Relaxed structures from a DFT study of the reaction N-H* + AlCl3 → N-AlCl2* + HCl (first ligand exchange) on α-cristobalite SiO2(101) with 4.9 NH2 per nm²

They can include metastable forms and reference structures, such as a clean host or a free molecule. Learned potentials proposed many of the starting structures, and made any amorphous part.

A slab (AlCl3H24N8O56Si32), relaxed in r2SCAN+rVV10 with the first 40 atoms held:
124
Lattice="12.8567 0 0 -2.0524 12.6918 0 0 0 25" pbc="T T F"
H 7.08 2.814 6
H 3.353 5.987 6
H -0.375 9.16 6
H 8.755 12.333 6
H 1.73 0.184 6.474
H 10.859 3.357 6.474
H 7.132 6.53 6.474
H 3.405 9.703 6.474
O 5.86 1.102 7.332
O 2.133 4.275 7.332
O 11.262 7.448 7.332
O 7.535 10.621 7.332
Si 6.589 2.542 7.355
Si 2.862 5.715 7.355
Si -0.866 8.888 7.355
Si 8.264 12.061 7.355
Si 2.254 0.295 7.843
O 9.267 0.518 7.774
Si 11.383 3.467 7.843
O 5.539 3.691 7.774
Si 7.656 6.64 7.843
O 1.812 6.864 7.774
Si 3.929 9.813 7.843
O 10.941 10.037 7.774
O 0 2.816 7.898
O 9.129 5.989 7.898
O 5.402 9.162 7.898
O 1.675 12.335 7.898
Si 5.232 0.017 8.345
O 2.383 1.84 8.29
Si 1.505 3.19 8.345
O 11.512 5.013 8.29
Si 10.634 6.363 8.345
O 7.785 8.186 8.29
Si 6.907 9.536 8.345
O 4.058 11.358 8.29
O 7.806 2.577 8.414
O 4.078 5.75 8.414
O 0.351 8.923 8.414
O 9.481 12.096 8.414
Si 5.378 4.894 8.849
Si 1.649 8.066 8.849
Si 10.777 11.238 8.85
Si 9.106 1.719 8.853
O 10.409 2.675 8.865
O 6.682 5.848 8.863
O 2.953 9.02 8.866
O -0.773 12.189 8.865
O 5.223 0.631 9.842
O 1.568 3.827 9.823
O 10.661 7.002 9.821
O 6.942 10.157 9.832
O 5.193 4.322 10.345
O 1.437 7.49 10.343
O 10.546 10.67 10.342
O 8.924 1.158 10.359
Si 4.649 0.395 11.332
O 0.22 2.094 11.251
Si 0.937 3.541 11.27
O 9.23 5.375 11.311
Si 10.019 6.787 11.278
O 5.512 8.556 11.348
Si 6.329 9.951 11.308
O 1.824 11.667 11.385
O -0.146 4.708 11.582
O 9.029 8.002 11.621
O 5.338 11.183 11.629
O 3.633 1.587 11.737
Si -1.729 10.828 11.843
Si 9.459 1.352 11.874
Si 5.723 4.529 11.861
Si 2.002 7.634 11.854
O -0.264 10.164 11.922
O 7.187 3.873 12.048
O 3.472 6.997 11.973
O 10.937 0.726 12.054
O 9.566 2.912 12.286
O 5.856 6.086 12.269
O 2.091 9.176 12.327
O -1.592 12.383 12.273
O 5.855 0.439 12.405
Si 12.481 1.077 12.369
O 2.084 3.613 12.405
Si 8.715 4.285 12.396
O 11.234 6.778 12.355
Si 4.98 7.443 12.4
O 7.511 9.956 12.41
Si 1.237 10.55 12.405
Si -0.326 5.885 12.669
Si 3.413 2.774 12.822
O 4.686 3.773 12.839
O 0.987 6.795 12.81
Si 8.829 9.1 12.811
Si 5.122 12.279 12.809
O 8.464 0.571 12.881
O 10.133 10.063 12.862
N -0.218 1.853 13.896
N 9.028 4.955 13.942
N 5.161 8.078 13.967
N 1.373 11.149 14
H -0.437 4.066 14.128
H 8.781 5.934 14.082
H 4.997 9.072 14.098
N -0.686 5.067 14.206
H 0.88 12.014 14.188
H 0.736 1.847 14.256
H 11.134 5.057 14.279
N 8.612 8.33 14.307
N 4.876 11.527 14.313
N 3.095 2.092 14.359
H 12.021 1.523 14.627
H 7.662 8.254 14.648
H 3.915 11.427 14.617
H 3.821 1.486 14.721
H 4.771 7.558 14.741
H 1.158 10.484 14.733
H 8.749 4.421 14.755
H 2.864 2.774 15.075
H 9.28 8.47 15.05
H 5.495 11.716 15.085
Cl 2.137 5.312 15.769
Cl -0.407 7.845 15.813
Al 0.051 5.763 15.856
Cl 11.877 4.672 17.353

A slab (AlCl3H24N8O56Si32), relaxed in r2SCAN+rVV10 with the first 40 atoms held:
124
Lattice="12.8567 0 0 -2.0524 12.6918 0 0 0 25" pbc="T T F"
H 7.08 2.814 6
H 3.353 5.987 6
H -0.375 9.16 6
H 8.755 12.333 6
H 1.73 0.184 6.474
H 10.859 3.357 6.474
H 7.132 6.53 6.474
H 3.405 9.703 6.474
O 5.86 1.102 7.332
O 2.133 4.275 7.332
O 11.262 7.448 7.332
O 7.535 10.621 7.332
Si 6.589 2.542 7.355
Si 2.862 5.715 7.355
Si -0.866 8.888 7.355
Si 8.264 12.061 7.355
Si 2.254 0.295 7.843
O 9.267 0.518 7.774
Si 11.383 3.467 7.843
O 5.539 3.691 7.774
Si 7.656 6.64 7.843
O 1.812 6.864 7.774
Si 3.929 9.813 7.843
O 10.941 10.037 7.774
O 0 2.816 7.898
O 9.129 5.989 7.898
O 5.402 9.162 7.898
O 1.675 12.335 7.898
Si 5.232 0.017 8.345
O 2.383 1.84 8.29
Si 1.505 3.19 8.345
O 11.512 5.013 8.29
Si 10.634 6.363 8.345
O 7.785 8.186 8.29
Si 6.907 9.536 8.345
O 4.058 11.358 8.29
O 7.806 2.577 8.414
O 4.078 5.75 8.414
O 0.351 8.923 8.414
O 9.481 12.096 8.414
Si 5.379 4.895 8.848
Si 10.776 11.238 8.843
Si 9.106 1.719 8.853
O 10.409 2.674 8.864
O 6.681 5.85 8.864
Si 1.649 8.065 8.855
O 2.953 9.02 8.863
O -0.774 12.188 8.866
O 5.249 0.622 9.846
O 1.516 3.809 9.84
O 10.693 7.017 9.812
O 6.932 10.174 9.822
O 5.2 4.327 10.348
O 10.528 10.645 10.323
O 8.92 1.148 10.353
O 1.458 7.502 10.356
O 9.33 5.296 11.238
Si 4.646 0.4 11.326
Si 0.92 3.561 11.32
Si 10.068 6.733 11.262
O 5.461 8.582 11.315
Si 6.285 9.972 11.277
O 0.218 2.105 11.351
O 1.78 11.697 11.367
O 8.99 7.903 11.578
O 5.319 11.208 11.617
O 3.658 1.625 11.691
O -0.135 4.729 11.689
Si -1.742 10.799 11.82
Si 9.459 1.345 11.869
Si 5.727 4.555 11.861
Si 1.969 7.673 11.884
O -0.278 10.136 11.898
O 10.925 0.696 12.046
O 7.196 3.924 12.069
O 3.444 7.038 12.058
O 9.572 2.905 12.264
O 5.841 6.118 12.251
O 2.096 9.226 12.325
O -1.614 12.344 12.256
O 5.82 0.419 12.439
Si 12.461 1.041 12.412
O 2.115 3.635 12.413
Si 8.741 4.29 12.369
O 11.231 6.794 12.374
Si 4.969 7.475 12.392
O 7.493 9.95 12.362
Si 1.206 10.577 12.392
Si 8.8 9.069 12.671
Si 3.436 2.784 12.8
O 4.703 3.795 12.85
Si -0.338 5.892 12.808
O 10.104 9.994 12.808
Si 5.111 12.286 12.821
O 8.443 0.584 12.871
O 0.942 6.889 12.852
N 8.915 5.081 13.884
N 5.286 8.129 13.942
N -0.264 1.702 13.983
N 1.289 11.208 13.978
H 8.705 7.246 14.128
H 5.039 9.106 14.092
H 0.798 12.085 14.115
H 9.884 5.112 14.209
N 8.454 8.248 14.208
H 0.694 1.745 14.321
N 3.15 2.04 14.318
N -0.674 5.136 14.286
H 7.42 8.235 14.29
N 4.91 11.511 14.317
H -0.489 4.144 14.378
H 3.884 1.414 14.629
H 8.337 4.732 14.638
H 12.023 1.253 14.69
H 1.012 10.572 14.716
H 3.978 11.458 14.703
H 5.015 7.587 14.752
H 5.622 11.582 15.029
H 2.931 2.667 15.081
H -0.596 5.632 15.161
Cl 11.293 8.582 15.743
Cl 8.647 11.022 15.805
Al 9.197 8.959 15.85
Cl 8.213 7.84 17.359

A slab (AlCl3H24N8O56Si32), relaxed in r2SCAN+rVV10 with the first 40 atoms held:
124
Lattice="12.8567 0 0 -2.0524 12.6918 0 0 0 25" pbc="T T F"
H 7.08 2.814 6
H 3.353 5.987 6
H -0.375 9.16 6
H 8.755 12.333 6
H 1.73 0.184 6.474
H 10.859 3.357 6.474
H 7.132 6.53 6.474
H 3.405 9.703 6.474
O 5.86 1.102 7.332
O 2.133 4.275 7.332
O 11.262 7.448 7.332
O 7.535 10.621 7.332
Si 6.589 2.542 7.355
Si 2.862 5.715 7.355
Si -0.866 8.888 7.355
Si 8.264 12.061 7.355
Si 2.254 0.295 7.843
O 9.267 0.518 7.774
Si 11.383 3.467 7.843
O 5.539 3.691 7.774
Si 7.656 6.64 7.843
O 1.812 6.864 7.774
Si 3.929 9.813 7.843
O 10.941 10.037 7.774
O 0 2.816 7.898
O 9.129 5.989 7.898
O 5.402 9.162 7.898
O 1.675 12.335 7.898
Si 5.232 0.017 8.345
O 2.383 1.84 8.29
Si 1.505 3.19 8.345
O 11.512 5.013 8.29
Si 10.634 6.363 8.345
O 7.785 8.186 8.29
Si 6.907 9.536 8.345
O 4.058 11.358 8.29
O 7.806 2.577 8.414
O 4.078 5.75 8.414
O 0.351 8.923 8.414
O 9.481 12.096 8.414
Si 9.102 1.72 8.846
Si 5.379 4.894 8.849
O 10.407 2.674 8.868
O 6.684 5.846 8.865
Si 1.65 8.066 8.851
O 2.953 9.019 8.864
Si 10.778 11.237 8.852
O -0.775 12.193 8.865
O 5.262 0.654 9.823
O 1.513 3.799 9.844
O 10.69 7.002 9.819
O 6.931 10.167 9.828
O 8.868 1.162 10.343
O 1.453 7.495 10.349
O 10.576 10.661 10.349
O 5.202 4.33 10.351
Si 4.663 0.428 11.3
Si 0.924 3.552 11.325
O 9.332 5.332 11.311
Si 10.069 6.783 11.279
O 5.523 8.535 11.329
Si 6.322 9.941 11.303
O 1.816 11.709 11.328
O 0.133 2.143 11.358
O 3.652 1.637 11.644
O 9.016 7.958 11.586
O -0.1 4.751 11.699
O 5.311 11.145 11.654
Si 9.457 1.289 11.841
O 10.927 0.643 11.909
Si 5.724 4.528 11.869
Si 2.008 7.681 11.859
Si -1.716 10.808 11.858
O 7.216 3.911 12.036
O 3.472 7.022 12.01
O -0.239 10.174 11.976
O 9.6 2.857 12.281
Si 8.756 4.223 12.327
O 5.851 6.078 12.299
O 2.132 9.235 12.285
O -1.601 12.361 12.305
O 5.864 0.45 12.377
Si 12.429 1.025 12.39
O 2.107 3.578 12.422
O 11.256 6.831 12.374
Si 4.99 7.451 12.409
O 7.527 9.941 12.383
Si 1.276 10.608 12.386
Si 3.446 2.747 12.815
O 4.721 3.744 12.849
Si -0.308 5.936 12.782
Si 8.827 9.059 12.776
Si 5.109 12.271 12.814
O 8.477 0.527 12.864
O 0.981 6.912 12.851
O 10.142 10.007 12.854
N 1.483 11.262 13.943
N 12.537 1.6 13.997
N 9.029 4.877 13.966
H 8.716 5.86 14.025
N 5.235 8.098 13.96
H 10.064 4.937 14.081
H 5.073 9.087 14.124
H 1.31 12.254 14.084
N 8.591 8.228 14.247
N 3.246 2.017 14.337
H 11.806 2.229 14.314
N -0.715 5.203 14.276
N 4.874 11.531 14.329
H -0.201 4.368 14.529
H 7.619 8.128 14.526
H 3.895 11.396 14.565
H 12.631 0.875 14.696
H 2.314 2.032 14.728
H 1.178 10.733 14.747
H 4.99 7.553 14.774
H 3.949 2.182 15.043
H 9.161 8.455 15.047
H -0.789 5.793 15.094
H 5.364 11.936 15.114
Cl 6.88 2.623 15.191
Al 8.443 3.99 15.609
Cl 10.208 2.996 16.285
Cl 7.851 5.629 16.825

A slab (AlCl3H24N8O56Si32), relaxed in r2SCAN+rVV10 with the first 40 atoms held:
124
Lattice="12.8567 0 0 -2.0524 12.6918 0 0 0 25" pbc="T T F"
H 7.08 2.814 6
H 3.353 5.987 6
H -0.375 9.16 6
H 8.755 12.333 6
H 1.73 0.184 6.474
H 10.859 3.357 6.474
H 7.132 6.53 6.474
H 3.405 9.703 6.474
O 5.86 1.102 7.332
O 2.133 4.275 7.332
O 11.262 7.448 7.332
O 7.535 10.621 7.332
Si 6.589 2.542 7.355
Si 2.862 5.715 7.355
Si -0.866 8.888 7.355
Si 8.264 12.061 7.355
Si 2.254 0.294 7.843
O 9.266 0.518 7.774
Si 11.383 3.467 7.843
O 5.539 3.691 7.774
Si 7.656 6.64 7.843
O 1.812 6.864 7.774
Si 3.929 9.813 7.843
O 10.942 10.037 7.774
O 0 2.816 7.898
O 9.129 5.989 7.898
O 5.402 9.162 7.898
O 1.675 12.335 7.898
Si 5.232 0.017 8.345
O 2.383 1.84 8.29
Si 1.505 3.19 8.345
O 11.512 5.013 8.29
Si 10.634 6.363 8.345
O 7.785 8.186 8.29
Si 6.907 9.536 8.345
O 4.058 11.358 8.29
O 7.806 2.577 8.414
O 4.078 5.75 8.414
O 0.351 8.923 8.414
O 9.48 12.096 8.414
Si 5.378 4.894 8.85
Si 1.648 8.066 8.849
Si 10.776 11.238 8.85
Si 9.106 1.719 8.854
O 10.409 2.675 8.866
O 6.681 5.848 8.863
O 2.953 9.019 8.866
O -0.774 12.189 8.865
O 5.225 0.63 9.843
O 1.567 3.829 9.823
O 10.661 7.004 9.821
O 6.944 10.157 9.833
O 5.192 4.322 10.346
O 1.436 7.489 10.342
O 10.546 10.668 10.341
O 8.926 1.156 10.358
Si 4.654 0.39 11.334
O 0.233 2.087 11.253
Si 0.942 3.537 11.273
O 9.24 5.369 11.31
Si 10.024 6.783 11.279
O 5.522 8.55 11.349
Si 6.335 9.946 11.31
O 1.833 11.66 11.386
O -0.146 4.697 11.593
O 9.032 7.994 11.629
O 5.342 11.176 11.634
O 3.636 1.579 11.743
Si 2.009 7.629 11.849
Si -1.722 10.822 11.84
Si 9.466 1.347 11.873
Si 5.728 4.524 11.86
O -0.256 10.158 11.912
O 10.945 0.722 12.047
O 7.194 3.867 12.038
O 3.48 6.992 11.959
O 9.573 2.906 12.287
O 5.862 6.079 12.273
O 2.098 9.169 12.327
O -1.584 12.377 12.273
O 5.862 0.435 12.405
Si 12.488 1.07 12.368
O 2.094 3.613 12.403
Si 8.721 4.279 12.393
O 11.242 6.776 12.354
Si 4.984 7.437 12.398
O 7.519 9.953 12.412
Si 1.243 10.542 12.403
Si -0.319 5.882 12.67
Si 3.419 2.77 12.824
O 4.696 3.764 12.84
O 0.998 6.786 12.806
Si 8.836 9.098 12.815
Si 5.128 12.276 12.812
O 8.473 0.564 12.88
O 10.142 10.056 12.86
N -0.215 1.842 13.897
N 9.027 4.947 13.941
N 5.155 8.069 13.967
N 1.37 11.137 14
H 8.77 5.922 14.085
H 4.975 9.06 14.1
H -0.42 4.083 14.153
N -0.676 5.082 14.218
H 0.868 11.996 14.193
H 0.737 1.833 14.262
H 11.145 5.066 14.292
N 8.623 8.339 14.317
N 4.882 11.534 14.32
N 3.094 2.096 14.363
H 12.019 1.511 14.624
H 3.926 11.443 14.637
H 3.816 1.488 14.731
H 4.772 7.541 14.738
H 7.678 8.27 14.672
H 1.161 10.466 14.729
H 8.752 4.407 14.751
H 9.305 8.465 15.048
H 2.864 2.782 15.075
H 5.521 11.692 15.081
Cl 2.145 5.339 15.776
Cl -0.374 7.901 15.754
Al 0.065 5.816 15.852
Cl 11.876 4.786 17.381

A slab (H24N8O56Si32), relaxed in r2SCAN+rVV10 with the first 40 atoms held:
120
Lattice="12.8567 0 0 -2.0524 12.6918 0 0 0 25" pbc="T T F"
H 7.08 2.814 6
H 3.353 5.987 6
H -0.375 9.16 6
H 8.755 12.333 6
H 1.73 0.184 6.474
H 10.859 3.357 6.474
H 7.132 6.53 6.474
H 3.405 9.703 6.474
O 5.86 1.102 7.332
O 2.133 4.275 7.332
O 11.262 7.448 7.332
O 7.535 10.621 7.332
Si 6.589 2.542 7.355
Si 2.862 5.715 7.355
Si -0.866 8.888 7.355
Si 8.264 12.061 7.355
Si 2.254 0.294 7.843
O 9.266 0.518 7.774
Si 11.383 3.467 7.843
O 5.539 3.691 7.774
Si 7.656 6.64 7.843
O 1.812 6.864 7.774
Si 3.929 9.813 7.843
O 10.942 10.037 7.774
O 0 2.816 7.898
O 9.129 5.989 7.898
O 5.402 9.162 7.898
O 1.675 12.335 7.898
Si 5.232 0.017 8.345
O 2.383 1.84 8.29
Si 1.505 3.19 8.345
O 11.512 5.013 8.29
Si 10.634 6.363 8.345
O 7.785 8.186 8.29
Si 6.907 9.536 8.345
O 4.058 11.358 8.29
O 7.806 2.577 8.414
O 4.078 5.75 8.414
O 0.351 8.923 8.414
O 9.48 12.096 8.414
Si 5.376 4.895 8.845
Si 10.775 11.236 8.845
Si 9.106 1.719 8.855
O 10.409 2.674 8.865
O 6.681 5.847 8.865
Si 1.649 8.066 8.851
O 2.953 9.02 8.865
O -0.774 12.188 8.866
O 5.253 0.643 9.835
O 1.55 3.811 9.835
O 10.67 7 9.823
O 6.945 10.174 9.824
O 5.164 4.326 10.339
O 1.447 7.498 10.348
O 10.541 10.637 10.324
O 8.929 1.156 10.362
Si 4.663 0.388 11.311
O 0.209 2.143 11.336
Si 0.939 3.587 11.31
O 9.293 5.363 11.338
Si 10.072 6.781 11.301
O 5.552 8.534 11.325
Si 6.343 9.944 11.297
O 1.83 11.665 11.329
O -0.078 4.788 11.644
O 9.048 7.983 11.635
O 5.328 11.151 11.638
O 3.642 1.576 11.708
Si 5.741 4.513 11.837
Si -1.716 10.815 11.813
Si 9.47 1.342 11.878
Si 2.01 7.643 11.858
O -0.249 10.147 11.895
O 7.208 3.858 11.951
O 3.489 7.009 11.968
O 10.943 0.707 12.056
O -1.567 12.376 12.196
O 9.561 2.893 12.314
O 5.865 6.064 12.276
O 2.129 9.199 12.31
O 5.852 0.418 12.405
Si 12.488 1.055 12.388
O 2.131 3.622 12.416
Si 8.718 4.274 12.388
O 11.272 6.822 12.381
Si 5.003 7.433 12.377
O 7.535 9.966 12.388
Si 1.251 10.554 12.357
Si 3.444 2.758 12.794
O 4.734 3.738 12.839
Si -0.307 5.914 12.806
Si 8.848 9.104 12.795
Si 5.125 12.264 12.802
O 8.469 0.546 12.876
O 1.019 6.855 12.858
O 10.155 10.065 12.858
N 8.886 4.94 13.948
N 5.205 8.085 13.942
N 1.368 11.202 13.943
N -0.21 1.676 13.97
H 8.695 5.931 14.068
H 5.009 9.075 14.066
H 0.849 12.061 14.09
H 0.742 1.701 14.322
N 3.161 2.031 14.327
N -0.643 5.259 14.333
N 8.591 8.376 14.31
N 4.877 11.524 14.318
H 11.22 5.077 14.454
H 3.901 1.406 14.627
H -0.141 4.415 14.575
H 7.629 8.303 14.617
H 3.915 11.447 14.623
H 12.031 1.297 14.675
H 8.544 4.418 14.741
H 4.836 7.562 14.723
H 1.144 10.558 14.69
H 2.979 2.678 15.084
H 9.232 8.533 15.07
H 5.5 11.725 15.082

A slab (H24N8O56Si32), relaxed in r2SCAN+rVV10 with the first 40 atoms held:
120
Lattice="12.8567 0 0 -2.0524 12.6918 0 0 0 25" pbc="T T F"
H 7.08 2.814 6
H 3.353 5.987 6
H -0.375 9.16 6
H 8.755 12.333 6
H 1.73 0.184 6.474
H 10.859 3.357 6.474
H 7.132 6.53 6.474
H 3.405 9.703 6.474
O 5.86 1.102 7.332
O 2.133 4.275 7.332
O 11.262 7.448 7.332
O 7.535 10.621 7.332
Si 6.589 2.542 7.355
Si 2.862 5.715 7.355
Si -0.866 8.888 7.355
Si 8.264 12.061 7.355
Si 2.254 0.294 7.843
O 9.266 0.518 7.774
Si 11.383 3.467 7.843
O 5.539 3.691 7.774
Si 7.656 6.64 7.843
O 1.812 6.864 7.774
Si 3.929 9.813 7.843
O 10.942 10.037 7.774
O 0 2.816 7.898
O 9.129 5.989 7.898
O 5.402 9.162 7.898
O 1.675 12.335 7.898
Si 5.232 0.017 8.345
O 2.383 1.84 8.29
Si 1.505 3.19 8.345
O 11.512 5.013 8.29
Si 10.634 6.363 8.345
O 7.785 8.186 8.29
Si 6.907 9.536 8.345
O 4.058 11.358 8.29
O 7.806 2.577 8.414
O 4.078 5.75 8.414
O 0.351 8.923 8.414
O 9.48 12.096 8.414
Si 5.376 4.895 8.845
Si 10.776 11.236 8.845
Si 9.106 1.719 8.855
O 10.409 2.674 8.865
O 6.681 5.846 8.865
Si 1.648 8.065 8.851
O 2.953 9.02 8.865
O -0.774 12.188 8.866
O 5.252 0.642 9.835
O 1.554 3.812 9.834
O 10.67 6.999 9.823
O 6.945 10.172 9.825
O 5.162 4.326 10.338
O 1.445 7.498 10.348
O 10.544 10.64 10.326
O 8.927 1.157 10.362
Si 4.662 0.389 11.311
O 0.204 2.142 11.324
Si 0.936 3.585 11.306
O 9.287 5.368 11.34
Si 10.07 6.784 11.301
O 5.545 8.537 11.326
Si 6.341 9.944 11.297
O 1.831 11.665 11.332
O -0.08 4.786 11.638
O 9.048 7.989 11.631
O 5.328 11.155 11.637
O 3.641 1.577 11.707
Si 5.737 4.514 11.836
Si -1.717 10.819 11.816
Si 9.466 1.346 11.878
Si 2.005 7.642 11.86
O -0.251 10.152 11.904
O 7.203 3.858 11.953
O 3.485 7.008 11.97
O 10.94 0.713 12.058
O -1.569 12.382 12.198
O 9.557 2.898 12.315
O 5.861 6.065 12.274
O 2.124 9.197 12.312
O 5.851 0.421 12.405
Si 12.485 1.06 12.384
O 2.122 3.616 12.418
Si 8.713 4.278 12.39
O 11.27 6.823 12.381
Si 4.999 7.433 12.377
O 7.53 9.964 12.391
Si 1.252 10.556 12.361
Si 3.44 2.758 12.794
O 4.727 3.741 12.838
Si -0.312 5.909 12.802
Si 8.847 9.106 12.795
Si 5.123 12.266 12.803
O 8.466 0.55 12.877
O 1.012 6.852 12.857
O 10.151 10.071 12.859
N 8.877 4.944 13.949
N 5.203 8.084 13.942
N 1.379 11.202 13.946
N -0.21 1.689 13.964
H 8.689 5.936 14.069
H 5.007 9.074 14.067
H 0.876 12.071 14.097
H 0.736 1.68 14.332
N 3.159 2.033 14.329
N -0.653 5.234 14.321
N 8.598 8.369 14.308
N 4.873 11.525 14.317
H -0.204 4.348 14.517
H 11.204 5.11 14.458
H 3.916 1.442 14.65
H 7.635 8.294 14.614
H 3.91 11.446 14.62
H 12.001 1.349 14.661
H 8.53 4.425 14.742
H 4.836 7.561 14.724
H 1.149 10.562 14.695
H 2.938 2.683 15.074
H 9.232 8.543 15.069
H 5.496 11.72 15.083

A slab (AlCl2H23N8O56Si32), relaxed in r2SCAN+rVV10 with the first 40 atoms held:
122
Lattice="12.8567 0 0 -2.0524 12.6918 0 0 0 25" pbc="T T F"
H 7.08 2.814 6
H 3.353 5.987 6
H -0.375 9.16 6
H 8.755 12.333 6
H 1.73 0.184 6.474
H 10.859 3.357 6.474
H 7.132 6.53 6.474
H 3.405 9.703 6.474
O 5.86 1.102 7.332
O 2.133 4.275 7.332
O 11.262 7.448 7.332
O 7.535 10.621 7.332
Si 6.589 2.542 7.355
Si 2.862 5.715 7.355
Si -0.866 8.888 7.355
Si 8.264 12.061 7.355
Si 2.254 0.295 7.843
O 9.267 0.518 7.774
Si 11.383 3.467 7.843
O 5.539 3.691 7.774
Si 7.656 6.64 7.843
O 1.812 6.864 7.774
Si 3.929 9.813 7.843
O 10.941 10.037 7.774
O 0 2.816 7.898
O 9.129 5.989 7.898
O 5.402 9.162 7.898
O 1.675 12.335 7.898
Si 5.232 0.017 8.345
O 2.383 1.84 8.29
Si 1.505 3.19 8.345
O 11.512 5.013 8.29
Si 10.634 6.363 8.345
O 7.785 8.186 8.29
Si 6.907 9.536 8.345
O 4.058 11.358 8.29
O 7.806 2.577 8.414
O 4.078 5.75 8.414
O 0.351 8.923 8.414
O 9.481 12.096 8.414
Si 9.105 1.721 8.851
O 10.408 2.676 8.866
Si 5.377 4.894 8.852
O 6.684 5.845 8.865
Si 1.647 8.064 8.855
O 2.953 9.017 8.864
Si 10.778 11.237 8.851
O -0.775 12.192 8.865
O 5.247 0.649 9.827
O 1.532 3.825 9.824
O 10.704 7 9.82
O 6.921 10.16 9.831
O 10.563 10.658 10.342
O 8.897 1.19 10.363
O 5.199 4.337 10.362
O 1.43 7.499 10.351
Si 4.625 0.443 11.299
O 0.116 2.199 11.324
Si 0.899 3.616 11.289
O 9.221 5.394 11.273
Si 10.033 6.807 11.259
O 5.458 8.574 11.343
Si 6.287 9.966 11.299
O 1.782 11.723 11.348
O 9.026 8.03 11.528
O 3.618 1.667 11.618
O -0.114 4.834 11.6
O 5.313 11.21 11.622
Si 9.445 1.363 11.877
Si 5.68 4.552 11.89
Si 1.942 7.677 11.877
Si -1.752 10.839 11.857
O 10.91 0.722 12.02
O 3.413 7.027 12.036
O -0.281 10.199 12.001
O 7.166 3.932 12.119
O 9.56 2.941 12.29
Si 8.711 4.302 12.333
O 5.792 6.108 12.307
O 2.076 9.234 12.295
O -1.641 12.398 12.264
O 5.821 0.475 12.385
Si 12.45 1.095 12.39
O 2.081 3.636 12.39
O 11.153 6.763 12.418
Si 4.925 7.481 12.416
O 7.476 9.95 12.395
Si 1.238 10.618 12.404
Si 3.392 2.768 12.795
Si -0.367 5.907 12.805
Si 8.797 9.086 12.751
Si 5.086 12.314 12.796
O 8.424 0.612 12.876
O 4.682 3.755 12.878
O 0.913 6.908 12.863
O 10.092 10.057 12.855
N 8.942 5.064 13.945
H 8.713 6.079 13.898
N -0.138 1.72 13.953
N 5.155 8.141 13.968
N 1.463 11.266 13.963
H 12.421 2.683 14.083
H 5.01 9.14 14.091
H 1.287 12.258 14.098
N 8.528 8.205 14.185
N 3.149 2.004 14.294
N -0.72 5.147 14.27
N 4.85 11.55 14.299
H 2.174 1.872 14.548
H 7.571 8.224 14.523
H 8.24 4.674 14.578
H 3.878 11.437 14.568
H 12.347 1.185 14.727
H 0.09 4.891 14.823
H 4.798 7.639 14.768
H 1.123 10.741 14.756
H 9.187 8.227 14.95
H 3.708 2.271 15.089
Al 10.548 4.938 15.117
H 5.415 11.838 15.083
Cl 10.266 2.99 15.962
Cl 10.112 6.424 16.597

A slab (AlCl2H23N8O56Si32), relaxed in r2SCAN+rVV10 with the first 40 atoms held:
122
Lattice="12.8567 0 0 -2.0524 12.6918 0 0 0 25" pbc="T T F"
H 7.08 2.814 6
H 3.353 5.987 6
H -0.375 9.16 6
H 8.755 12.333 6
H 1.73 0.184 6.474
H 10.859 3.357 6.474
H 7.132 6.53 6.474
H 3.405 9.703 6.474
O 5.86 1.102 7.332
O 2.133 4.275 7.332
O 11.262 7.448 7.332
O 7.535 10.621 7.332
Si 6.589 2.542 7.355
Si 2.862 5.715 7.355
Si -0.866 8.888 7.355
Si 8.264 12.061 7.355
Si 2.254 0.295 7.843
O 9.267 0.518 7.774
Si 11.383 3.467 7.843
O 5.539 3.691 7.774
Si 7.656 6.64 7.843
O 1.812 6.864 7.774
Si 3.929 9.813 7.843
O 10.941 10.037 7.774
O 0 2.816 7.898
O 9.129 5.989 7.898
O 5.402 9.162 7.898
O 1.675 12.335 7.898
Si 5.232 0.017 8.345
O 2.383 1.84 8.29
Si 1.505 3.19 8.345
O 11.512 5.013 8.29
Si 10.634 6.363 8.345
O 7.785 8.186 8.29
Si 6.907 9.536 8.345
O 4.058 11.358 8.29
O 7.806 2.577 8.414
O 4.078 5.75 8.414
O 0.351 8.923 8.414
O 9.481 12.096 8.414
Si 10.78 11.241 8.845
Si 9.102 1.718 8.856
O 10.408 2.67 8.869
Si 5.374 4.893 8.852
O 6.685 5.839 8.864
Si 1.651 8.066 8.856
O 2.952 9.024 8.862
O -0.774 12.195 8.864
O 5.255 0.68 9.811
O 1.525 3.817 9.828
O 10.665 6.966 9.84
O 6.963 10.176 9.826
O 10.578 10.668 10.337
O 8.888 1.147 10.361
O 5.145 4.334 10.35
O 1.473 7.517 10.366
O 5.609 8.388 11.17
O 1.779 11.705 11.248
Si 4.62 0.423 11.263
O 0.106 2.201 11.344
Si 0.917 3.603 11.302
Si 10.073 6.714 11.316
Si 6.342 9.82 11.268
O 9.318 5.28 11.355
O -0.081 4.822 11.645
O 5.248 10.967 11.641
O 3.621 1.617 11.658
O 9.047 7.908 11.67
Si -1.739 10.857 11.848
Si 9.428 1.267 11.883
O 7.188 3.83 11.934
Si 5.72 4.495 11.855
Si 2.017 7.709 11.883
O 10.912 0.658 12.014
O -0.267 10.215 12.006
O 3.493 7.096 12.056
O 5.851 0.392 12.322
O 5.855 6.036 12.309
O 2.121 9.274 12.297
O -1.619 12.412 12.275
Si 12.434 1.091 12.399
O 9.492 2.799 12.392
O 2.119 3.615 12.38
Si 8.693 4.212 12.405
O 11.254 6.775 12.416
Si 5.04 7.441 12.385
O 7.501 9.89 12.399
Si 1.255 10.64 12.357
Si 5.063 12.162 12.692
O 8.432 0.388 12.845
Si 3.423 2.755 12.807
Si -0.272 5.936 12.816
Si 8.837 9.058 12.795
O 10.1 10.075 12.824
O 4.736 3.698 12.867
O 1.009 6.923 12.873
N 5.328 8.194 13.869
N 1.548 11.367 13.877
N -0.194 1.733 13.961
N 8.85 4.885 13.965
H 1.242 12.326 14.027
H -0.35 2.728 14.1
H 8.498 5.83 14.087
H 6.252 7.891 14.184
N 4.573 11.397 14.236
H 3.529 11.477 14.213
N 3.173 2.011 14.321
N -0.491 5.188 14.331
N 8.607 8.306 14.312
H 2.193 1.89 14.561
H 11.401 5.075 14.621
H 8.555 4.318 14.748
H 9.447 7.906 14.712
H 1.396 10.808 14.708
H 12.325 1.212 14.756
H 8.145 8.861 15.026
Al 4.835 9.546 14.951
H 4.874 11.968 15.027
H 3.689 2.36 15.114
H 0.091 5.476 15.101
Cl 2.983 9.239 15.983
Cl 6.426 9.973 16.346
